Relaxed crystal structures

CaTa2O6 (Pmc21), relaxed in r2SCAN:
{"group": "Pmc2_1", "cell": {"a": 7.81, "b": 5.413, "c": 5.497}, "sites": [["Ca", "2a", 0, 0.2546, 0.53], ["Ta", "4c", 0.2606, 0.2469, -0.0023], ["O", "2a", 0, 0.1789, 0.9681], ["O", "2b", 0.5, 0.3179, -0.0034], ["O", "4c", 0.1987, 0.4671, 0.2648], ["O", "4c", 0.2673, -0.0457, 0.1906]]}

Sr2Ta3O9 (P4/mmm), relaxed in r2SCAN:
{"group": "P4/mmm", "cell": {"a": 3.973, "c": 12.001}, "sites": [["Sr", "2g", 0, 0, 0.178], ["Ta", "1c", 0.5, 0.5, 0], ["Ta", "2h", 0.5, 0.5, 0.3417], ["O", "2f", 0, 0.5, 0], ["O", "2h", 0.5, 0.5, 0.1652], ["O", "1d", 0.5, 0.5, 0.5], ["O", "4i", 0, 0.5, 0.3219]]}

K4Ta6O17 (Amm2), relaxed in r2SCAN:
{"group": "Amm2", "cell": {"a": 3.935, "b": 3.951, "c": 45.334}, "sites": [["K", "2b", 0.5, 0, 0.629], ["K", "2b", 0.5, 0, 0.7191], ["K", "2b", 0.5, 0, 0.8088], ["K", "2b", 0.5, 0, 0.8986], ["Ta", "2a", 0, 0, 0.0008], ["Ta", "2a", 0, 0, 0.0844], ["Ta", "2a", 0, 0, 0.1732], ["Ta", "2a", 0, 0, 0.2628], ["Ta", "2a", 0, 0, 0.3525], ["Ta", "2a", 0, 0, 0.4424], ["O", "2a", 0, 0, 0.0415], ["O", "2a", 0, 0, 0.1316], ["O", "2a", 0, 0, 0.2213], ["O", "2a", 0, 0, 0.311], ["O", "2a", 0, 0, 0.4007], ["O", "2a", 0, 0, 0.4896], ["O", "2a", 0, 0, 0.5872], ["O", "2a", 0, 0, 0.6763], ["O", "2a", 0, 0, 0.766], ["O", "2a", 0, 0, 0.8559], ["O", "2a", 0, 0, 0.9504], ["O", "2b", 0.5, 0, 0.998], ["O", "2b", 0.5, 0, 0.088], ["O", "2b", 0.5, 0, 0.1765], ["O", "2b", 0.5, 0, 0.2661], ["O", "2b", 0.5, 0, 0.3557], ["O", "2b", 0.5, 0, 0.4422]]}

K4Ta6O17 (Cmmm), relaxed in r2SCAN:
{"group": "Cmmm", "cell": {"a": 46.018, "b": 3.931, "c": 3.927}, "sites": [["K", "4h", 0.5862, 0, 0.5], ["K", "4h", 0.6766, 0, 0.5], ["Ta", "4g", 0.041, 0, 0], ["Ta", "4g", 0.1303, 0, 0], ["Ta", "4g", 0.2209, 0, 0], ["O", "2a", 0, 0, 0], ["O", "4g", 0.0904, 0, 0], ["O", "4g", 0.1808, 0, 0], ["O", "4g", 0.5461, 0, 0], ["O", "4g", 0.6354, 0, 0], ["O", "4g", 0.7302, 0, 0], ["O", "4h", 0.0461, 0, 0.5], ["O", "4h", 0.1352, 0, 0.5], ["O", "4h", 0.2225, 0, 0.5]]}

Sr2Ta3O9 (P4/mbm), relaxed in r2SCAN:
{"group": "P4/mbm", "cell": {"a": 5.599, "c": 12.042}, "sites": [["Sr", "4f", 0, 0.5, 0.1797], ["Ta", "2a", 0, 0, 0], ["Ta", "4e", 0, 0, 0.3423], ["O", "4g", 0.2116, 0.7116, 0], ["O", "4e", 0, 0, 0.1648], ["O", "2b", 0, 0, 0.5], ["O", "8k", 0.2512, 0.7512, 0.322]]}

Sr3Ta5O15 (P4/mmm), relaxed in r2SCAN:
{"group": "P4/mmm", "cell": {"a": 3.953, "c": 20.025}, "sites": [["Sr", "2g", 0, 0, 0.1067], ["Sr", "1b", 0, 0, 0.5], ["Ta", "1c", 0.5, 0.5, 0], ["Ta", "2h", 0.5, 0.5, 0.2077], ["Ta", "2h", 0.5, 0.5, 0.3982], ["O", "2f", 0, 0.5, 0], ["O", "2h", 0.5, 0.5, 0.0984], ["O", "2h", 0.5, 0.5, 0.3005], ["O", "1d", 0.5, 0.5, 0.5], ["O", "4i", 0, 0.5, 0.1923], ["O", "4i", 0, 0.5, 0.4071]]}
